Relaxed structures from a DFT study of interstitial C at the coincidence interface of C54 TiSi2(001) with Ti-terminated TiN(111)

They can include metastable forms and reference structures, such as a clean host or a free molecule. Learned potentials proposed many of the starting structures, and made any amorphous part.

A periodic cell (N57Si84Ti118), relaxed in r2SCAN with the first 59 atoms held:
259
Lattice="11.873 4.1324 0 2.3153 12.3972 0 -0.4881 -0.3071 22.7451" pbc="T T T"
N 1.489 0.721 18.71
N 5.993 2.881 18.668
N 3.136 3.07 18.7
N 7.623 5.269 18.695
N 4.684 5.479 18.718
N 9.222 7.666 18.739
N 3.45 8.088 18.72
N 10.833 10.036 18.676
N 7.937 10.29 18.726
N 2.166 10.709 18.737
N 12.441 12.46 18.709
N 9.554 12.662 18.678
N 6.671 12.865 18.701
N 11.152 15.067 18.676
N 10.489 5.062 18.759
N 1.853 5.725 18.753
N 12.097 7.457 18.769
N 6.315 7.886 18.763
N 5.061 10.464 18.775
Ti 6.109 4.567 19.762
Ti 10.93 11.698 19.77
Ti 0.026 -0.016 19.913
Ti 4.564 2.109 19.883
Ti 1.655 2.391 19.912
Ti 8.968 4.285 19.94
Ti 7.717 6.919 19.888
Ti 4.81 7.104 19.927
Ti 12.232 9.164 19.925
Ti 9.324 9.356 19.869
Ti 3.497 9.743 19.923
Ti 8.077 11.992 19.931
Ti 5.141 12.143 19.874
Ti 12.467 14.15 19.894
Ti 9.672 14.332 19.906
Ti 3.227 4.673 19.955
Ti 10.572 6.721 20.025
Ti 1.941 7.447 19.95
Ti 6.492 9.552 20.028
Si 1.203 1.204 22.134
Si 3.486 2.709 22.093
Si 8.522 5.519 22.101
Si 6.182 6.657 22.086
Si 1.659 9.376 22.079
Si 10.833 9.557 22.088
Si 8.543 10.79 22.101
Si 3.856 11.013 22.117
Si 8.488 13.602 22.071
Si 10.798 15.091 22.109
Si 3.765 5.577 22.229
Si 1.316 6.602 22.236
Ti 6.071 3.892 22.257
Ti 1.279 3.96 22.319
Ti 10.782 3.991 22.339
Ti 3.899 8.213 22.34
Ti 8.494 8.15 22.325
Ti 6.212 12.269 22.303
Ti 10.915 12.4 22.256
Si 10.831 6.714 22.496
Si 6.184 9.599 22.482
Ti 5.419 2.254 1.525
Ti 12.554 14.649 1.533
Si 3.076 3.666 1.628
Si 7.858 3.653 1.592
Si 5.364 4.997 1.605
Ti 7.801 6.378 1.619
Si 3.032 9.102 1.638
Ti 10.18 10.514 1.601
Si 3.062 11.892 1.625
Si 7.843 11.866 1.649
Si 12.605 11.912 1.598
Si 5.348 13.265 1.595
Si 10.111 13.256 1.58
Ti 0.706 2.223 1.718
Si 10.127 5.024 1.691
Ti 3.046 6.382 1.682
Si 5.478 7.763 1.705
Si 10.171 7.771 1.724
Si 7.803 9.111 1.713
Si 12.498 9.119 1.681
Ti 5.39 10.536 1.701
Si 5.486 3.627 3.739
Si 10.213 11.93 3.737
Si 7.725 13.271 3.727
Si 12.484 13.277 3.741
Ti 10.142 14.65 3.75
Si 0.65 0.827 3.822
Ti 3.061 2.25 3.754
Si 0.717 3.647 3.797
Si 10.239 3.63 3.774
Si 3.027 4.987 3.787
Si 7.768 4.967 3.787
Ti 5.434 6.352 3.796
Ti 10.185 6.37 3.835
Si 7.837 7.747 3.811
Si 3.079 7.772 3.792
Si 5.396 9.119 3.803
Si 10.148 9.148 3.788
Ti 3.031 10.516 3.784
Ti 7.799 10.522 3.797
Ti 12.549 10.54 3.77
Si 5.441 11.938 3.795
Si 4.317 1.607 5.871
Si 1.841 2.893 5.897
Si 6.601 2.935 5.919
Ti 4.252 4.315 5.909
Ti 9.013 4.313 5.943
Si 1.886 5.712 5.889
Si 4.203 7.059 5.9
Ti 6.606 8.424 5.922
Ti 11.357 8.441 5.896
Ti 1.848 8.478 5.896
Si 4.256 9.844 5.905
Si 9.008 9.815 5.904
Si 6.566 11.183 5.896
Si 11.318 11.215 5.882
Ti 4.221 12.58 5.939
Ti 8.971 12.592 5.858
Si 11.388 13.996 5.906
Si 6.67 5.686 5.951
Si 11.43 5.692 5.965
Si 8.943 7.034 5.955
Si 13.67 15.336 5.953
Ti 1.891 4.295 7.991
Si 1.803 7.068 7.988
Si 11.311 7.097 8.044
Ti 4.235 8.449 8.01
Si 6.656 9.844 8.011
Si 11.353 9.851 7.98
Si 8.985 11.192 7.969
Ti 6.577 12.608 7.974
Si 9.028 13.939 8.002
Si 1.934 1.565 8.098
Si 4.22 2.94 8.068
Si 4.249 5.729 8.054
Si 9.043 5.707 8.112
Si 6.55 7.052 8.093
Ti 8.975 8.45 8.092
Si 1.918 9.833 8.088
Si 4.205 11.165 8.065
Ti 11.354 12.585 8.074
Si 11.297 15.31 8.101
Ti 6.601 4.315 8.158
Ti 11.42 4.312 8.168
Si 7.835 11.941 9.941
Si 12.484 9.058 9.958
Ti 0.581 2.254 10.134
Ti 5.57 2.266 10.099
Ti 2.894 6.314 10.097
Ti 10.174 10.507 10.114
Ti 5.513 10.566 10.119
Ti 7.75 6.255 10.181
Si 5.477 7.921 10.199
Si 3.034 8.948 10.209
Ti 12.597 14.766 10.18
Si 2.934 3.515 10.32
Si 7.866 3.567 10.328
Si 10.12 7.868 10.336
Si 3.307 11.821 10.344
Si 10.143 13.136 10.338
Si 5.597 13.32 10.303
Si 5.131 5.148 10.359
Si 10.177 5.056 10.365
Si 7.834 9.099 10.351
Si 12.483 12.003 10.351
Ti 12.172 9.11 12.41
Ti 8.091 11.94 12.412
Ti 4.449 2.149 12.524
Ti 8.992 4.329 12.531
Ti 6.197 4.513 12.543
Ti 3.293 4.787 12.514
Ti 10.587 6.67 12.506
Ti 4.849 7.083 12.486
Ti 1.981 7.426 12.51
Ti 6.431 9.499 12.513
Ti 3.562 9.857 12.483
Ti 10.948 11.743 12.55
Ti 5.135 12.139 12.524
Ti 9.695 14.377 12.496
Ti -0.088 0.024 12.554
Ti 1.649 2.387 12.565
Ti 9.339 9.306 12.568
Ti 7.734 6.965 12.666
Ti 12.554 14.095 12.675
N 2.986 1.411 13.725
N 0.119 1.664 13.736
N 4.625 3.82 13.699
N 1.73 4.066 13.662
N 6.223 6.202 13.726
N 3.341 6.442 13.716
N 10.727 8.372 13.71
N 4.938 8.805 13.682
N 2.107 9.051 13.718
N 12.348 10.776 13.673
N 9.441 10.996 13.697
N 6.567 11.205 13.667
N 3.654 11.46 13.736
N 11.04 13.393 13.742
N 8.174 13.601 13.677
N 7.512 3.596 13.759
N 9.109 6 13.757
N 7.83 8.626 13.759
N 12.671 15.781 13.768
Ti 1.491 0.705 14.95
Ti 5.979 2.873 14.916
Ti 3.106 3.095 14.939
Ti 4.732 5.488 14.935
Ti 1.839 5.7 14.906
Ti 12.103 7.457 14.928
Ti 3.452 8.106 14.934
Ti 10.847 10.059 14.91
Ti 7.937 10.275 14.93
Ti 5.066 10.483 14.924
Ti 12.457 12.442 14.949
Ti 9.558 12.664 14.914
Ti 6.675 12.869 14.909
Ti 10.479 5.059 14.966
Ti 7.603 5.271 14.963
Ti 9.224 7.68 14.975
Ti 6.328 7.884 14.963
Ti 2.199 10.705 14.968
Ti 11.174 15.055 14.97
N -0.008 -0.011 16.24
N 4.483 2.144 16.197
N 1.605 2.38 16.223
N 8.992 4.338 16.231
N 6.096 4.545 16.207
N 3.214 4.767 16.206
N 10.611 6.724 16.234
N 7.723 6.945 16.236
N 4.83 7.157 16.223
N 1.961 7.372 16.213
N 12.219 9.117 16.208
N 9.332 9.331 16.218
N 6.444 9.545 16.229
N 3.576 9.763 16.23
N 10.941 11.717 16.201
N 8.052 11.938 16.203
N 5.185 12.15 16.214
N 12.568 14.117 16.229
N 9.671 14.324 16.205
Ti 2.984 1.427 17.487
Ti 0.115 1.661 17.527
Ti 7.489 3.607 17.466
Ti 4.591 3.825 17.469
Ti 1.724 4.047 17.512
Ti 9.105 5.998 17.522
Ti 6.207 6.22 17.487
Ti 3.339 6.424 17.502
Ti 10.727 8.387 17.506
Ti 7.817 8.602 17.526
Ti 4.951 8.83 17.53
Ti 2.059 9.042 17.501
Ti 12.336 10.778 17.473
Ti 9.439 10.982 17.461
Ti 6.561 11.204 17.509
Ti 3.684 11.435 17.498
Ti 11.061 13.391 17.473
Ti 8.184 13.602 17.471
Ti 12.685 15.79 17.52

A slab (N57Si84Ti118, net moment 10.6 μB), relaxed in r2SCAN with the first 59 atoms held:
259
Lattice="11.873 4.1324 0 2.3153 12.3972 0 0 0 33.44" pbc="T T F"
N 5.993 2.881 12.629
N 10.833 10.036 12.637
N 9.554 12.662 12.638
N 11.152 15.067 12.637
N 1.489 0.721 12.671
N 3.136 3.07 12.661
N 10.489 5.062 12.72
N 7.623 5.269 12.656
N 4.683 5.479 12.679
N 1.853 5.725 12.714
N 12.097 7.457 12.73
N 9.222 7.666 12.7
N 6.315 7.886 12.724
N 3.45 8.088 12.681
N 7.937 10.29 12.687
N 5.061 10.464 12.736
N 2.166 10.71 12.698
N 12.441 12.46 12.67
N 6.671 12.865 12.661
Ti 6.109 4.567 13.723
Ti 10.93 11.698 13.731
Ti 4.564 2.109 13.843
Ti 7.717 6.919 13.849
Ti 9.324 9.356 13.83
Ti 5.141 12.143 13.834
Ti 1.655 2.391 13.873
Ti 8.968 4.285 13.901
Ti 3.227 4.673 13.916
Ti 4.81 7.104 13.888
Ti 1.941 7.447 13.911
Ti 12.232 9.164 13.885
Ti 3.497 9.743 13.884
Ti 8.076 11.992 13.892
Ti 2.342 12.382 13.874
Ti 12.467 14.15 13.855
Ti 9.672 14.332 13.866
Ti 10.572 6.721 13.986
Ti 6.492 9.552 13.989
Si 6.182 6.657 16.047
Si 10.833 9.557 16.049
Si 13.532 13.508 16.039
Si 8.488 13.602 16.032
Si 1.203 1.204 16.095
Si 3.486 2.709 16.054
Si 8.522 5.519 16.061
Si 8.543 10.79 16.062
Si 3.856 11.013 16.078
Si 10.798 15.091 16.07
Ti 6.071 3.892 16.218
Si 3.765 5.577 16.19
Si 1.316 6.602 16.196
Ti 10.915 12.4 16.217
Ti 1.28 3.96 16.28
Ti 10.782 3.99 16.3
Ti 3.899 8.213 16.301
Ti 8.494 8.15 16.286
Ti 6.212 12.269 16.264
Si 6.184 9.599 16.443
Si 10.832 6.714 16.457
Ti 4.487 2.155 6.504
Ti 1.608 2.374 6.511
Ti 8.991 4.334 6.507
Ti 6.106 4.551 6.503
Ti 3.222 4.768 6.507
Ti 10.603 6.723 6.513
Ti 7.722 6.941 6.51
Ti 4.84 7.161 6.513
Ti 1.958 7.378 6.51
Ti 12.215 9.114 6.511
Ti 9.335 9.329 6.511
Ti 6.455 9.549 6.514
Ti 3.575 9.771 6.515
Ti 10.95 11.723 6.502
Ti 8.069 11.939 6.505
Ti 5.188 12.159 6.512
Ti 2.312 12.38 6.511
Ti 12.569 14.12 6.505
Ti 9.687 14.336 6.499
N 2.988 1.43 7.669
N 7.487 3.608 7.662
N 4.602 3.824 7.663
N 1.723 4.042 7.671
N 11.983 5.782 7.675
N 9.105 5.999 7.674
N 6.219 6.218 7.67
N 3.337 6.437 7.67
N 10.717 8.387 7.674
N 7.835 8.604 7.674
N 4.955 8.824 7.676
N 2.077 9.045 7.673
N 12.332 10.782 7.669
N 9.449 10.995 7.666
N 6.569 11.213 7.671
N 3.691 11.435 7.677
N 11.066 13.393 7.661
N 8.183 13.608 7.662
N 12.685 15.788 7.67
Ti 1.488 0.705 8.904
Ti 5.984 2.88 8.884
Ti 3.102 3.097 8.897
Ti 10.485 5.057 8.91
Ti 7.602 5.277 8.893
Ti 4.717 5.491 8.892
Ti 1.841 5.707 8.904
Ti 12.099 7.447 8.909
Ti 9.216 7.665 8.908
Ti 6.334 7.882 8.91
Ti 3.455 8.1 8.91
Ti 10.832 10.054 8.895
Ti 7.947 10.27 8.903
Ti 5.069 10.488 8.909
Ti 2.19 10.711 8.903
Ti 12.447 12.451 8.89
Ti 9.564 12.665 8.885
Ti 6.682 12.879 8.895
Ti 11.183 15.062 8.893
N 4.486 2.151 10.164
N 1.604 2.375 10.188
N 8.989 4.336 10.173
N 6.1 4.553 10.16
N 3.214 4.766 10.177
N 10.604 6.72 10.19
N 7.723 6.94 10.186
N 4.831 7.161 10.185
N 1.955 7.378 10.178
N 12.216 9.111 10.184
N 9.331 9.321 10.183
N 6.448 9.542 10.195
N 3.57 9.766 10.191
N 10.947 11.721 10.165
N 8.059 11.937 10.171
N 5.184 12.153 10.183
N 12.565 14.125 10.173
N 9.678 14.332 10.156
N 14.18 16.515 10.19
Ti 7.493 3.609 11.426
Ti 4.593 3.827 11.432
Ti 6.208 6.224 11.443
Ti 12.337 10.778 11.444
Ti 9.438 10.984 11.431
Ti 11.062 13.397 11.428
Ti 8.186 13.605 11.437
Ti 2.983 1.428 11.451
Ti 1.724 4.044 11.482
Ti 11.985 5.788 11.489
Ti 9.107 5.997 11.475
Ti 3.337 6.426 11.472
Ti 10.723 8.378 11.473
Ti 7.82 8.6 11.484
Ti 4.952 8.829 11.498
Ti 2.056 9.044 11.457
Ti 6.563 11.204 11.478
Ti 3.681 11.436 11.461
Ti 12.684 15.79 11.473
Ti 4.931 1.94 18.237
Ti 12.07 14.345 18.237
Si 7.369 3.343 18.294
Si 2.59 3.351 18.34
Si 4.872 4.684 18.309
Ti 7.311 6.073 18.32
Si 2.542 8.797 18.339
Ti 9.693 10.209 18.312
Si 2.58 11.59 18.326
Si 12.118 11.603 18.306
Si 4.856 12.962 18.309
Si 9.622 12.951 18.288
Si 9.638 4.721 18.384
Ti 2.557 6.072 18.389
Ti 12.09 6.053 18.427
Si 4.993 7.457 18.404
Si 9.683 7.468 18.428
Si 7.315 8.812 18.421
Si 12.008 8.812 18.391
Ti 4.904 10.23 18.41
Si 7.357 11.56 18.36
Si 4.995 3.318 20.443
Si 9.721 11.626 20.449
Si 7.243 12.961 20.447
Si 12.007 12.967 20.436
Ti 9.652 14.344 20.445
Si 0.164 0.52 20.523
Ti 2.574 1.943 20.486
Si 2.534 4.678 20.499
Si 7.272 4.662 20.471
Ti 4.941 6.047 20.496
Ti 9.694 6.063 20.528
Si 7.337 7.445 20.506
Si 2.59 7.471 20.491
Si 12.093 7.475 20.514
Si 4.907 8.807 20.504
Si 9.662 8.838 20.501
Ti 2.547 10.208 20.483
Ti 7.304 10.22 20.514
Ti 12.067 10.228 20.484
Si 4.959 11.633 20.508
Si 12.07 15.72 20.457
Si 1.353 2.625 22.626
Si 6.114 2.622 22.606
Ti 3.767 3.998 22.605
Ti 8.524 4.008 22.601
Si 1.403 5.388 22.625
Si 6.17 5.382 22.635
Si 8.464 6.743 22.612
Si 3.713 6.751 22.59
Ti 6.119 8.137 22.628
Ti 10.865 8.136 22.625
Si 3.767 9.534 22.596
Si 8.52 9.523 22.607
Si 6.069 10.893 22.636
Si 10.827 10.892 22.576
Ti 3.727 12.279 22.636
Ti 8.484 12.282 22.589
Ti 13.228 12.282 22.601
Si 6.14 13.657 22.602
Si 10.889 13.677 22.559
Si 13.192 15.03 22.629
Si 10.937 5.392 22.65
Si 3.756 2.615 24.733
Si 3.727 5.416 24.721
Si 8.492 5.405 24.735
Ti 3.742 8.138 24.716
Ti 8.479 8.131 24.734
Si 10.874 9.565 24.728
Si 3.758 10.857 24.739
Si 8.474 10.867 24.724
Ti 10.878 12.288 24.699
Si 8.548 13.643 24.74
Si 10.866 14.999 24.716
Si 1.414 1.273 24.758
Ti 1.366 4.003 24.809
Ti 6.134 3.997 24.827
Ti 10.911 4.012 24.84
Si 1.308 6.761 24.75
Si 6.053 6.76 24.77
Si 10.813 6.771 24.775
Si 6.176 9.53 24.773
Ti 6.117 12.288 24.8
Si 13.305 13.649 24.751
Ti 5.029 1.946 26.828
Si 11.877 8.858 26.847
Si 7.467 11.582 26.842
Si 2.753 3.244 26.886
Si 7.537 3.19 26.861
Si 4.748 4.824 26.863
Si 9.509 4.814 26.876
Ti 7.231 6.048 26.871
Ti 2.476 6.057 26.873
Ti 12.033 6.082 26.854
Si 4.857 7.52 26.931
Si 9.646 7.489 26.93
Si 2.61 8.755 26.921
Si 7.318 8.755 26.909
Ti 4.998 10.217 26.898
Ti 9.669 10.21 26.904
Si 2.739 11.465 26.871
Si 12.016 11.657 26.892
Si 9.729 12.921 26.906
Si 4.759 13.035 26.901
Ti 12.127 14.357 26.859

A slab (CN57Si84Ti118, net moment 8 μB), relaxed in r2SCAN with the first 59 atoms held:
260
Lattice="11.873 4.1324 0 2.3153 12.3972 0 0 0 33.44" pbc="T T F"
N 5.993 2.881 12.629
N 10.833 10.036 12.637
N 9.554 12.662 12.638
N 11.152 15.067 12.637
N 1.489 0.721 12.671
N 3.136 3.07 12.661
N 10.489 5.062 12.72
N 7.623 5.269 12.656
N 4.684 5.479 12.679
N 1.853 5.725 12.714
N 12.097 7.457 12.729
N 9.222 7.666 12.7
N 6.315 7.886 12.724
N 3.45 8.088 12.681
N 7.937 10.29 12.687
N 5.061 10.464 12.736
N 2.166 10.709 12.698
N 12.441 12.46 12.67
N 6.671 12.865 12.661
Ti 6.109 4.567 13.722
Ti 10.93 11.698 13.731
Ti 4.564 2.109 13.843
Ti 7.717 6.919 13.849
Ti 9.324 9.356 13.83
Ti 5.141 12.143 13.834
Ti 1.655 2.391 13.873
Ti 8.968 4.285 13.901
Ti 3.227 4.673 13.916
Ti 4.81 7.104 13.888
Ti 1.941 7.447 13.91
Ti 12.232 9.164 13.885
Ti 3.497 9.743 13.884
Ti 8.077 11.992 13.892
Ti 2.341 12.381 13.874
Ti 12.467 14.15 13.855
Ti 9.672 14.332 13.866
Ti 10.572 6.721 13.986
Ti 6.492 9.552 13.988
Si 6.182 6.657 16.047
Si 10.833 9.557 16.049
Si 13.532 13.508 16.039
Si 8.488 13.602 16.032
Si 1.203 1.204 16.094
Si 3.486 2.709 16.054
Si 8.522 5.519 16.061
Si 8.543 10.79 16.062
Si 3.856 11.013 16.078
Si 10.798 15.091 16.07
Ti 6.071 3.892 16.218
Si 3.765 5.577 16.19
Si 1.316 6.602 16.196
Ti 10.915 12.4 16.217
Ti 1.279 3.96 16.28
Ti 10.782 3.991 16.3
Ti 3.899 8.213 16.301
Ti 8.494 8.15 16.286
Ti 6.212 12.269 16.264
Si 6.184 9.599 16.443
Si 10.831 6.714 16.457
C 7.956 10.27 5.29
Ti 9.292 9.359 6.429
Ti 6.499 9.571 6.431
Ti 8.068 11.886 6.425
Ti 4.489 2.148 6.512
Ti 1.608 2.368 6.515
Ti 8.987 4.338 6.507
Ti 6.11 4.553 6.507
Ti 3.222 4.767 6.501
Ti 10.599 6.729 6.524
Ti 7.72 6.939 6.514
Ti 4.845 7.166 6.52
Ti 1.953 7.38 6.515
Ti 12.207 9.116 6.519
Ti 3.582 9.771 6.525
Ti 10.952 11.723 6.505
Ti 5.186 12.159 6.516
Ti 2.316 12.38 6.511
Ti 12.566 14.114 6.506
Ti 9.683 14.329 6.509
N 2.989 1.427 7.671
N 7.488 3.607 7.664
N 4.603 3.825 7.661
N 1.723 4.04 7.669
N 11.983 5.78 7.678
N 9.103 6.001 7.675
N 6.221 6.219 7.672
N 3.336 6.436 7.669
N 10.727 8.379 7.671
N 7.835 8.608 7.674
N 4.943 8.818 7.671
N 2.076 9.045 7.675
N 12.329 10.782 7.671
N 9.446 10.993 7.669
N 6.572 11.21 7.671
N 3.693 11.434 7.678
N 11.065 13.391 7.662
N 8.184 13.62 7.658
N 12.685 15.787 7.667
Ti 1.489 0.702 8.908
Ti 5.984 2.892 8.888
Ti 3.106 3.098 8.898
Ti 10.484 5.057 8.91
Ti 7.603 5.278 8.897
Ti 4.715 5.494 8.893
Ti 1.839 5.703 8.904
Ti 12.109 7.441 8.914
Ti 9.227 7.665 8.906
Ti 6.323 7.885 8.908
Ti 3.446 8.094 8.915
Ti 10.836 10.042 8.893
Ti 7.946 10.268 8.906
Ti 5.064 10.478 8.907
Ti 2.191 10.711 8.903
Ti 12.444 12.45 8.895
Ti 9.559 12.674 8.882
Ti 6.69 12.887 8.892
Ti 11.183 15.061 8.893
N 4.487 2.15 10.164
N 1.606 2.373 10.191
N 8.989 4.336 10.174
N 6.1 4.556 10.163
N 3.214 4.766 10.177
N 10.604 6.72 10.19
N 7.723 6.945 10.181
N 4.83 7.162 10.185
N 1.952 7.376 10.182
N 12.216 9.11 10.185
N 9.332 9.319 10.183
N 6.446 9.541 10.195
N 3.57 9.764 10.191
N 10.942 11.719 10.161
N 8.059 11.938 10.17
N 5.188 12.15 10.178
N 12.565 14.125 10.173
N 9.677 14.333 10.156
N 14.18 16.514 10.191
Ti 2.983 1.426 11.449
Ti 7.494 3.608 11.426
Ti 4.593 3.826 11.433
Ti 6.208 6.225 11.441
Ti 12.336 10.778 11.442
Ti 9.437 10.984 11.426
Ti 11.062 13.396 11.428
Ti 8.186 13.604 11.436
Ti 1.723 4.044 11.483
Ti 11.985 5.787 11.49
Ti 9.106 5.998 11.474
Ti 3.337 6.427 11.472
Ti 10.721 8.379 11.472
Ti 7.82 8.601 11.479
Ti 4.954 8.829 11.497
Ti 2.057 9.044 11.458
Ti 6.564 11.204 11.473
Ti 3.682 11.435 11.46
Ti 12.684 15.79 11.474
Ti 4.931 1.94 18.238
Ti 12.07 14.345 18.238
Si 7.369 3.343 18.294
Si 2.59 3.351 18.34
Si 4.871 4.685 18.309
Ti 7.311 6.073 18.319
Si 2.542 8.797 18.339
Ti 9.693 10.209 18.312
Si 2.58 11.59 18.326
Si 12.118 11.603 18.306
Si 4.855 12.962 18.309
Si 9.622 12.952 18.288
Si 9.637 4.72 18.384
Ti 2.557 6.073 18.389
Ti 12.09 6.053 18.427
Si 4.993 7.457 18.404
Si 9.683 7.468 18.428
Si 7.315 8.813 18.421
Si 12.008 8.812 18.392
Ti 4.904 10.231 18.41
Si 7.357 11.56 18.36
Si 4.995 3.319 20.443
Si 9.721 11.626 20.449
Si 7.243 12.961 20.447
Si 12.006 12.967 20.436
Ti 9.652 14.344 20.445
Si 0.164 0.521 20.523
Ti 2.573 1.944 20.486
Si 2.533 4.678 20.499
Si 7.272 4.663 20.471
Ti 4.941 6.047 20.496
Ti 9.694 6.063 20.527
Si 7.336 7.445 20.506
Si 2.59 7.471 20.491
Si 12.093 7.475 20.514
Si 4.907 8.807 20.504
Si 9.661 8.838 20.501
Ti 2.546 10.208 20.483
Ti 7.304 10.22 20.514
Ti 12.067 10.228 20.484
Si 4.959 11.633 20.508
Si 12.069 15.72 20.457
Si 1.352 2.625 22.627
Si 6.114 2.622 22.607
Ti 3.767 3.998 22.605
Ti 8.524 4.008 22.602
Si 1.403 5.388 22.626
Si 6.169 5.383 22.634
Si 8.464 6.744 22.612
Si 3.712 6.751 22.589
Ti 6.119 8.137 22.628
Ti 10.865 8.136 22.626
Si 3.767 9.534 22.597
Si 8.52 9.523 22.608
Si 6.069 10.893 22.636
Si 10.826 10.892 22.576
Ti 3.727 12.279 22.637
Ti 8.484 12.282 22.59
Ti 13.228 12.283 22.602
Si 6.139 13.657 22.602
Si 10.888 13.677 22.559
Si 13.192 15.031 22.63
Si 10.937 5.392 22.651
Si 3.757 2.614 24.733
Si 3.727 5.416 24.721
Si 8.491 5.405 24.735
Ti 3.741 8.138 24.716
Ti 8.479 8.131 24.735
Si 10.874 9.566 24.728
Si 3.758 10.857 24.739
Si 8.473 10.867 24.724
Ti 10.878 12.288 24.699
Si 8.549 13.643 24.74
Si 10.866 14.999 24.716
Si 1.415 1.273 24.759
Ti 1.365 4.003 24.811
Ti 6.133 3.997 24.827
Ti 10.911 4.013 24.84
Si 1.307 6.761 24.751
Si 6.052 6.761 24.769
Si 10.813 6.771 24.776
Si 6.175 9.531 24.772
Ti 6.117 12.288 24.799
Si 13.305 13.65 24.752
Ti 5.029 1.945 26.83
Si 11.875 8.859 26.847
Si 7.465 11.584 26.841
Si 2.755 3.242 26.886
Si 7.537 3.191 26.861
Si 4.748 4.826 26.863
Si 9.508 4.816 26.876
Ti 7.231 6.05 26.871
Ti 2.476 6.057 26.873
Ti 12.034 6.082 26.853
Si 4.857 7.52 26.931
Si 9.647 7.489 26.931
Si 2.61 8.756 26.922
Si 7.317 8.757 26.908
Ti 4.998 10.218 26.899
Ti 9.668 10.211 26.905
Si 2.74 11.466 26.87
Si 12.014 11.659 26.894
Si 9.731 12.921 26.907
Si 4.761 13.032 26.901
Ti 12.127 14.358 26.859
